Relaxed structures from a DFT study of a free-standing (101) film of 6 cation layers cut from tetragonal (P42/nmc) HfO2; indexed on a 3.6 × 3.6 × 5.2 Å cell, bare, doped with 1 Ba for Hf and 1 O vacancy per 45 Å² cell

They can include metastable forms, forms that only their symmetry keeps from distorting, and reference structures, such as a clean host or a free molecule. Many lattices were held, and may come from another functional. Learned potentials proposed many of the starting structures, and made any amorphous part.

A film (1 Ba, 23 Hf and 47 O atoms), relaxed in r2SCAN+rVV10:
71
Lattice="7.1306 0 0 3.5653 6.2695 0 0 0 30.7" pbc="T T F"
O 4.144 5.96 6.995
O 3.621 0.294 7.09
O 8.752 3.477 7.211
O 5.396 3.451 7.623
Hf 1.711 1.1 7.873
Hf 3.383 4.364 7.952
Hf 7.167 4.609 8.003
Hf 5.073 1.433 8.204
O 8.96 5.687 8.664
O 7.114 1.63 8.791
O 3.303 2.31 8.761
O 5.852 5.877 9.146
O 7.631 3.975 9.894
O 3.629 4.543 9.971
O 5.085 1.43 10.274
Hf 8.843 5.507 10.823
O 1.79 1.562 10.93
Hf 6.95 2.311 10.904
Hf 3.49 2.659 11.005
Hf 5.169 5.722 11.104
O 5.387 3.697 11.578
O 6.873 0.283 11.653
O 7.145 5.883 11.779
O 2.283 3.967 12.069
O 4.082 1.993 12.864
O 7.19 2.55 12.94
O 5.112 5.729 13.248
Hf 5.301 3.533 13.763
Hf 3.388 0.346 13.886
O 8.942 5.865 13.9
Hf 7.091 0.671 13.989
Hf 8.745 3.746 14.058
O 1.836 1.735 14.557
O 6.897 4.572 14.612
O 3.594 3.922 14.719
O 5.862 1.997 15.033
O 0.551 0.028 15.844
O 3.624 0.582 15.906
O 8.695 3.747 16.207
Hf 1.753 1.561 16.777
O 5.383 3.902 16.826
Hf 3.406 4.63 16.823
Hf 7.095 4.963 16.917
Hf 5.206 1.8 17.011
O 8.993 6.032 17.444
O 3.366 2.611 17.577
O 7.161 1.954 17.704
O 2.346 0.008 18.012
O 7.654 4.349 18.788
O 3.628 4.895 18.867
O 5.155 1.758 19.188
Hf 8.906 5.883 19.58
O 1.843 1.893 19.74
Hf 7.006 2.667 19.862
Hf 3.558 3.024 19.924
Hf 5.283 6.012 20.012
O 5.461 3.983 20.366
O 6.929 0.528 20.636
O 3.749 0.129 20.708
O 9.28 4.357 20.87
O 3.567 2.59 21.909
O 7.341 2.704 21.901
O 5.324 6.038 22.072
Hf 3.531 0.662 22.718
Hf 7.262 0.762 22.779
Hf 9.011 3.745 22.771
O 5.387 1.222 23.381
Ba 5.408 3.789 23.443
O 3.233 5.1 23.445
O 7.594 5.062 23.397
O 1.839 1.743 23.705

A film (1 Ba, 23 Hf and 47 O atoms), relaxed in r2SCAN+rVV10:
71
Lattice="7.1306 0 0 3.5653 6.2695 0 0 0 30.4" pbc="T T F"
O 3.577 0.236 6.994
O 7.132 0.237 6.99
O 5.35 3.664 7.177
O 8.912 3.662 7.177
Hf 3.567 4.611 7.812
Hf 7.132 4.61 7.81
Hf 1.778 1.393 7.907
Hf 5.344 1.385 7.908
O 3.563 2.291 8.483
O 7.129 2.286 8.49
O 5.348 5.78 8.711
O 8.921 5.776 8.718
O 3.57 4.409 9.879
O 7.133 4.411 9.873
O 1.784 1.624 10.111
O 5.344 1.624 10.111
Hf 3.564 2.522 10.705
Hf 7.129 2.522 10.706
Hf 5.347 5.623 10.76
Hf 8.913 5.621 10.769
O 3.564 0.229 11.345
O 7.131 0.236 11.337
O 5.356 3.733 11.591
O 8.911 3.731 11.599
O 3.578 2.336 12.786
O 7.126 2.335 12.792
O 5.345 5.85 13.065
O 8.917 5.86 13.076
Hf 3.558 0.465 13.653
Hf 7.137 0.466 13.654
Hf 5.348 3.575 13.656
Hf 8.911 3.576 13.678
O 3.568 4.432 14.266
O 7.126 4.441 14.259
O 1.791 1.71 14.526
O 5.348 1.704 14.539
O 3.514 0.296 15.711
O 7.194 0.293 15.708
O 5.351 3.815 16.009
O 8.909 3.802 15.984
Hf 1.782 1.516 16.609
Hf 5.344 1.595 16.596
Hf 3.561 4.688 16.566
Hf 7.132 4.693 16.571
O 3.554 2.407 17.216
O 7.138 2.393 17.225
O 8.919 5.935 17.319
O 5.358 5.943 17.526
O 7.216 4.544 18.635
O 3.496 4.555 18.634
O 5.34 1.681 18.899
O 1.786 1.755 19.105
Hf 8.915 5.768 19.342
Hf 3.608 2.696 19.585
Hf 7.077 2.679 19.58
Hf 5.351 5.731 19.648
O 5.352 3.798 20.221
O 3.71 0.263 20.331
O 6.991 0.279 20.323
O 8.932 4.078 20.488
O 3.434 2.484 21.605
O 7.273 2.489 21.601
O 5.348 5.9 21.735
Hf 3.469 0.561 22.432
Hf 7.234 0.566 22.431
Hf 8.919 3.583 22.445
O 5.352 1.07 23.03
Ba 5.352 3.636 23.087
O 3.173 4.932 23.063
O 7.531 4.929 23.064
O 1.785 1.579 23.41

A film (1 Ba, 23 Hf and 47 O atoms), relaxed in r2SCAN+rVV10:
71
Lattice="7.1306 0 0 3.5653 6.2695 0 0 0 30.9" pbc="T T F"
O 3.586 0.219 7.017
O 7.114 0.219 7.009
O 8.911 3.628 7.21
O 5.35 3.657 7.187
Hf 3.572 4.591 7.834
Hf 7.125 4.589 7.833
Hf 5.345 1.341 7.913
Hf 1.781 1.398 7.943
O 3.579 2.275 8.507
O 7.114 2.265 8.515
O 5.345 5.765 8.726
O 8.92 5.752 8.741
O 3.566 4.394 9.901
O 7.137 4.394 9.894
O 1.786 1.622 10.121
O 5.34 1.575 10.147
Hf 3.577 2.504 10.731
Hf 7.113 2.5 10.73
Hf 5.339 5.592 10.772
Hf 8.91 5.625 10.796
O 3.536 0.203 11.386
O 7.147 0.222 11.366
O 5.358 3.717 11.599
O 8.915 3.704 11.604
O 3.659 2.312 12.812
O 7.063 2.315 12.818
O 5.324 5.768 13.11
O 8.918 5.885 13.074
Hf 8.891 3.55 13.636
Hf 3.529 0.421 13.678
Hf 7.144 0.439 13.703
Hf 5.336 3.566 13.706
O 7.164 4.45 14.24
O 3.499 4.412 14.291
O 1.798 1.66 14.399
O 5.377 1.688 14.654
O 0.222 0.237 15.792
O 3.395 0.258 15.777
O 8.855 3.644 15.933
O 5.349 4.058 15.978
Hf 1.765 1.585 16.517
Hf 3.466 4.574 16.566
Hf 7.181 4.623 16.591
Hf 5.306 1.423 16.682
O 3.591 2.471 17.121
O 7.059 2.405 17.221
O 8.924 5.752 17.212
O 1.931 0.455 18.112
O 3.919 4.565 18.634
O 6.784 4.579 18.632
O 5.265 1.642 18.815
O 1.759 2.945 19.095
Hf 6.962 2.627 19.457
Hf 3.642 2.632 19.565
Hf 5.323 5.644 19.73
Ba 8.901 5.483 19.774
O 7.325 0.735 20.307
O 5.413 3.605 20.501
O 3.347 0.704 20.657
O 3.18 3.437 21.422
O 7.484 2.876 21.67
O 5.095 5.757 21.958
Hf 7.234 0.971 22.326
O 9.141 5.766 22.35
Hf 5.187 3.802 22.643
Hf 3.547 0.418 22.656
O 5.237 1.785 22.949
Hf 9.06 3.774 22.929
O 1.92 1.611 23.348
O 6.994 4.771 23.407
O 3.665 4.048 23.891

A film (1 Ba, 23 Hf and 47 O atoms), relaxed in r2SCAN+rVV10:
71
Lattice="7.1306 0 0 3.5653 6.2695 0 0 0 30.6" pbc="T T F"
O 3.631 0.25 7.029
O 7.197 0.243 7.02
O 5.396 3.674 7.214
O 8.957 3.672 7.213
Hf 3.614 4.623 7.845
Hf 7.181 4.62 7.848
Hf 1.816 1.406 7.945
Hf 5.372 1.404 7.935
O 3.605 2.303 8.522
O 7.166 2.289 8.521
O 8.974 5.796 8.746
O 5.404 5.792 8.751
O 3.609 4.422 9.911
O 7.209 4.415 9.907
O 5.378 1.633 10.146
O 1.827 1.651 10.155
Hf 7.157 2.527 10.739
Hf 3.611 2.54 10.759
Hf 5.371 5.649 10.796
Hf 8.955 5.643 10.79
O 3.599 0.23 11.384
O 7.165 0.256 11.363
O 5.4 3.764 11.61
O 8.987 3.754 11.66
O 3.728 2.335 12.843
O 7.103 2.339 12.805
O 5.347 5.869 13.092
O 8.975 5.923 13.154
Hf 3.558 0.443 13.679
Hf 7.177 0.523 13.748
Hf 5.398 3.585 13.676
Hf 8.952 3.675 13.713
O 7.16 4.476 14.207
O 3.629 4.457 14.354
O 1.813 1.77 14.46
O 5.516 1.791 14.742
O 3.419 0.274 15.682
O 0.232 0.32 15.86
O 8.914 3.88 15.992
O 5.437 4.022 16.267
Hf 1.912 1.592 16.512
Hf 3.532 4.696 16.627
Hf 5.564 1.709 16.795
Hf 7.213 4.814 16.801
O 3.654 2.534 17.117
O 7.347 2.492 17.331
O 8.856 6.032 17.415
O 2.276 0.14 17.934
O 3.645 5.021 18.669
O 7.337 4.538 18.854
O 5.663 1.598 19.091
Hf 8.882 5.844 19.589
Ba 3.445 2.655 19.71
Hf 5.191 5.887 19.826
Hf 7.031 2.86 19.997
O 1.319 1.531 20.066
O 5.396 3.997 20.636
O 3.724 0.229 20.739
O 10.328 6.119 20.945
O 8.66 4.052 20.966
O 6.728 2.456 22.057
O 5.302 5.873 22.174
O 3.711 2.575 22.324
Hf 5.294 3.918 22.653
Hf 7.092 0.544 22.809
Hf 3.45 0.604 22.761
Hf 8.902 3.63 22.898
O 7.162 4.653 23.434
O 3.406 4.749 23.496
O 5.257 0.65 23.567
O 1.657 1.673 23.58

A film (1 Ba, 23 Hf and 47 O atoms), relaxed in r2SCAN+rVV10:
71
Lattice="7.1306 0 0 3.5653 6.2695 0 0 0 31.4" pbc="T T F"
O 4.876 4.833 6.987
O 3.152 1.03 7.435
O 8.863 4.092 7.396
O 6.975 0.814 7.797
Hf 6.616 5.189 7.891
Hf 1.44 2.236 8.113
O 6.588 3.173 8.265
Hf 3.381 5.071 8.279
Hf 5.101 1.687 8.361
O 3.643 3.03 8.962
O 8.384 6.046 9.01
O 5.329 5.656 9.341
O 1.366 2.392 10.079
O 5.487 1.814 10.43
O 3.146 4.991 10.515
Hf 3.335 2.875 11.009
O 7.184 4.732 11.156
Hf 8.676 6.134 11.167
Hf 5.283 5.71 11.347
O 3.203 0.903 11.375
Hf 7.052 2.775 11.54
O 7.353 0.701 12.049
O 4.966 3.739 12.043
O 1.887 3.269 12.415
O 5.098 0.09 13.193
O 6.815 2.652 13.625
O 5.624 5.775 13.571
Hf 7.041 0.527 14.114
O 3.777 2.412 14.226
Hf 5.251 3.861 14.298
Hf 8.997 3.363 14.435
O 3.338 4.835 14.5
Hf 3.661 0.445 14.617
O 7.497 4.628 15.12
O 1.524 1.421 15.159
O 5.626 0.965 15.557
O 5.257 4.074 16.288
O 2.193 3.414 16.632
O 3.411 0.332 16.71
Hf 7.176 4.466 17.202
O 0.376 0.137 17.399
Hf 1.883 1.513 17.38
Hf 5.529 1.046 17.584
Hf 3.726 4.428 17.681
O 7.124 2.513 17.79
O 8.807 5.367 18.099
O 4.096 2.43 18.185
O 5.813 4.793 18.72
O 2.23 1.203 19.392
O 3.395 4.357 19.706
O 5.403 1.068 19.868
Hf 3.866 2.404 20.367
Ba 7.44 2.545 20.495
Hf 5.742 5.693 20.561
O 7.508 4.952 20.922
Hf 9.348 5.559 20.871
O 0.468 0.151 21.393
O 5.222 3.473 21.488
O 3.234 1.027 21.689
O 2.446 3.572 21.915
O 5.589 0.036 22.812
O 5.675 5.51 22.91
O 7.198 2.325 23.2
Hf 0.435 0.268 23.457
Hf 5.665 3.564 23.48
Hf 3.73 0.344 23.555
Hf 2.102 3.365 23.832
O 4.332 2.227 24.097
O 7.602 4.605 24.318
O 3.622 4.723 24.33
O 1.995 1.327 24.413

A film (1 Ba, 23 Hf and 47 O atoms), relaxed in r2SCAN+rVV10:
71
Lattice="7.1306 0 0 3.5653 6.2695 0 0 0 31.1" pbc="T T F"
O 7.248 1.016 6.994
O 5.478 3.82 7.151
O 3.574 0.49 7.288
O 8.901 3.687 7.337
Hf 7.148 4.767 7.919
Hf 5.52 1.548 8.006
Hf 1.805 1.578 7.962
Hf 3.666 4.538 8.06
O 9.305 5.891 8.65
O 3.757 2.634 8.652
O 5.143 5.813 8.748
O 7.056 2.677 8.881
O 7.245 5.109 9.911
O 1.957 1.594 10.058
O 5.243 1.459 10.278
O 3.565 4.549 10.25
Hf 9.009 5.679 10.84
Hf 7.165 2.463 10.881
Hf 3.594 2.551 10.884
Hf 5.42 5.71 10.857
O 7.266 0.511 11.465
O 8.706 3.638 11.513
O 5.666 3.728 11.505
O 3.405 0.501 11.854
O 3.631 3.041 12.905
O 9.141 5.624 12.998
O 7.135 2.421 13.13
O 5.062 5.519 13.268
Hf 8.881 3.538 13.668
Hf 7.1 0.488 13.802
Hf 5.452 3.526 13.782
Hf 3.591 0.304 13.889
O 5.195 1.491 14.348
O 7.2 4.596 14.338
O 1.983 1.559 14.46
O 2.544 4.194 15.332
O 0.179 0.162 15.803
O 5.214 3.921 15.867
O 3.467 0.218 16.001
O 7.651 2.805 16.494
Hf 1.814 1.315 16.598
Hf 7.009 4.628 16.865
Ba 5.457 1.544 16.956
Hf 3.545 4.585 16.96
O 3.194 2.545 17.537
O 5.222 5.793 17.7
O 8.809 5.348 17.857
O 6.551 3.983 18.75
O 1.37 1.58 19.169
O 3.632 4.363 19.185
O 5.25 1.656 19.573
Hf 3.195 2.386 19.713
Hf 5.214 5.56 19.771
Hf 8.869 5.707 19.946
O 3.411 0.181 19.997
Hf 6.971 2.562 20.169
O 8.697 3.793 20.642
O 7.081 0.177 20.733
O 5.623 3.992 21.104
O 3.32 2.329 21.764
O 8.624 5.927 22.148
O 7.318 2.321 22.194
O 5.333 6.103 22.683
Hf 6.852 0.398 22.79
Hf 8.846 3.635 22.885
Hf 3.454 0.902 23.126
Hf 5.439 3.859 23.057
O 3.478 4.637 23.443
O 5.319 1.774 23.69
O 7.175 4.465 23.791
O 2.269 2.153 24.106

A film (1 Ba, 23 Hf and 47 O atoms), relaxed in r2SCAN+rVV10:
71
Lattice="7.1306 0 0 3.5653 6.2695 0 0 0 30.9" pbc="T T F"
O 7.459 1.328 6.977
O 5.45 3.74 7.083
O 3.754 0.395 7.227
O 8.977 3.699 7.595
Hf 5.683 1.601 7.869
Hf 2.082 1.469 7.952
Hf 7.114 4.678 7.996
Hf 3.741 4.428 8.18
O 3.874 2.462 8.743
O 5.293 5.733 8.661
O 9.664 6.102 8.765
O 6.714 2.876 9.116
O 7.394 5.376 9.901
O 1.825 1.589 9.968
O 3.731 4.446 10.262
O 5.25 1.443 10.859
Hf 9.178 5.623 10.877
Hf 5.51 5.687 10.858
Hf 3.496 2.446 10.988
Hf 7.154 2.347 11.06
O 8.76 3.572 11.533
O 0.238 0.342 11.596
O 6.003 3.951 11.75
O 3.004 0.721 12.047
O 3.714 3.274 12.871
O 8.903 5.685 12.923
O 7.215 2.284 13.26
Hf 8.912 3.536 13.728
O 5.114 5.591 13.667
Hf 6.934 0.273 13.934
Hf 5.52 3.53 13.862
Hf 3.484 0.294 14.027
O 5.145 1.501 14.398
O 7.257 4.557 14.493
O 2.283 1.855 14.738
O 2.706 4.704 15.11
O 0.308 0.366 15.93
O 5.216 3.965 15.962
O 3.408 0.229 16.161
O 7.779 2.959 16.568
Hf 1.848 1.423 16.849
Ba 5.487 1.582 16.928
Hf 3.534 4.703 16.955
Hf 6.951 4.665 16.979
O 3.355 2.709 17.567
O 8.805 5.357 17.876
O 5.08 5.81 17.916
O 6.451 3.907 18.842
O 1.506 1.94 19.092
O 3.416 4.408 19.444
O 5.352 1.51 19.481
Hf 3.443 2.346 19.751
O 3.402 0.143 19.906
Hf 5.272 5.319 19.966
Hf 8.938 5.717 19.982
Hf 7.037 2.483 20.198
O 7.257 0.33 20.665
O 5.196 3.52 21.023
O 8.287 4.012 21.003
O 2.924 2.143 21.733
O 5.237 0.067 22.14
O 5.481 5.739 22.183
O 6.953 2.329 22.332
Hf 7.267 0.313 22.737
Hf 8.761 3.422 22.928
Hf 3.518 0.655 23.038
Hf 5.408 3.678 23.013
O 3.402 4.566 23.338
O 7.185 4.566 23.717
O 1.631 1.481 23.837
O 4.639 2.055 23.923
